Relaxed surfaces of Zr9Al5Ru12Sb2Cs2 (P-4m2)

Miller indices refer to the conventional cell with roughly a = 4.4 Å, c = 29.3 Å. A slab's termination, or an adsorbate's site, needn't be the most stable one. Unless it was free, the lattice is the bulk crystal's, which may come from another functional.

A (001) slab (5 Al, 2 Cs, 12 Ru, 2 Sb and 9 Zr atoms), relaxed in PBEsol:
30
Lattice="4.4402 0 0 0 4.4402 0 0 0 42.9161" pbc="T T F"
Cs 0 2.22 8.16
Sb 2.22 0 10.037
Zr 0 0 12.075
Zr 2.22 2.22 12.143
Ru 0 2.22 13.636
Ru 2.22 0 13.689
Zr 0 0 15.338
Al 2.22 2.22 15.294
Ru 2.22 0 16.809
Ru 0 2.22 16.808
Al 0 0 18.381
Zr 2.22 2.22 18.383
Ru 2.22 0 19.91
Ru 0 2.22 19.91
Zr 0 0 21.458
Al 2.22 2.22 21.458
Ru 2.22 0 23.006
Ru 0 2.22 23.006
Al 0 0 24.535
Zr 2.22 2.22 24.533
Ru 2.22 0 26.109
Ru 0 2.22 26.107
Zr 0 0 27.578
Al 2.22 2.22 27.623
Ru 0 2.22 29.227
Ru 2.22 0 29.28
Zr 0 0 30.841
Zr 2.22 2.22 30.773
Sb 0 2.22 32.88
Cs 2.22 0 34.756

A (001) slab with Cs4Sb2 beyond the crystal's formula (5 Al, 6 Cs, 12 Ru, 4 Sb and 9 Zr atoms), relaxed in PBEsol:
36
Lattice="4.4402 0 0 0 4.4402 0 0 0 56.4302" pbc="T T F"
Cs 2.159 0.062 8.025
Sb 4.379 2.282 10.101
Cs 2.159 0.062 12.103
Cs 4.379 2.282 14.938
Sb 2.158 0.062 16.782
Zr 4.379 0.062 18.827
Zr 2.158 2.282 18.896
Ru 2.158 0.062 20.446
Ru 4.379 2.282 20.388
Al 2.158 2.282 22.048
Zr 4.379 0.062 22.093
Ru 2.158 0.062 23.566
Ru 4.378 2.282 23.564
Al 4.378 0.062 25.137
Zr 2.158 2.282 25.139
Ru 2.158 0.062 26.667
Ru 4.378 2.282 26.667
Zr 4.378 0.062 28.215
Al 2.158 2.282 28.215
Ru 2.158 0.062 29.764
Ru 4.378 2.282 29.763
Al 4.379 0.062 31.293
Zr 2.158 2.282 31.291
Ru 2.158 0.062 32.866
Ru 4.379 2.282 32.865
Zr 4.379 0.062 34.337
Al 2.159 2.282 34.382
Ru 2.159 0.062 36.042
Ru 4.379 2.282 35.984
Zr 2.158 2.282 37.534
Zr 4.379 0.062 37.603
Sb 4.379 2.282 39.648
Cs 2.159 0.062 41.492
Cs 4.378 2.282 44.327
Sb 2.158 0.062 46.329
Cs 4.378 2.282 48.405
